Relaxed crystal structures

GeO2 (P-31m), relaxed in r2SCAN+U:
{"group": "P-31m", "cell": {"a": 4.768, "c": 4.174}, "sites": [["Ge", "1a", 0, 0, 0], ["Ge", "2d", "1/3", "2/3", 0.5], ["O", "6k", 0.3373, 0, 0.2553]]}

Ga2UO6 (P-31m), relaxed in r2SCAN+U:
{"group": "P-31m", "cell": {"a": 5.001, "c": 4.637}, "sites": [["Ga", "2c", "1/3", "2/3", 0], ["U", "1b", 0, 0, 0.5], ["O", "6k", 0.3407, 0, 0.2346]]}
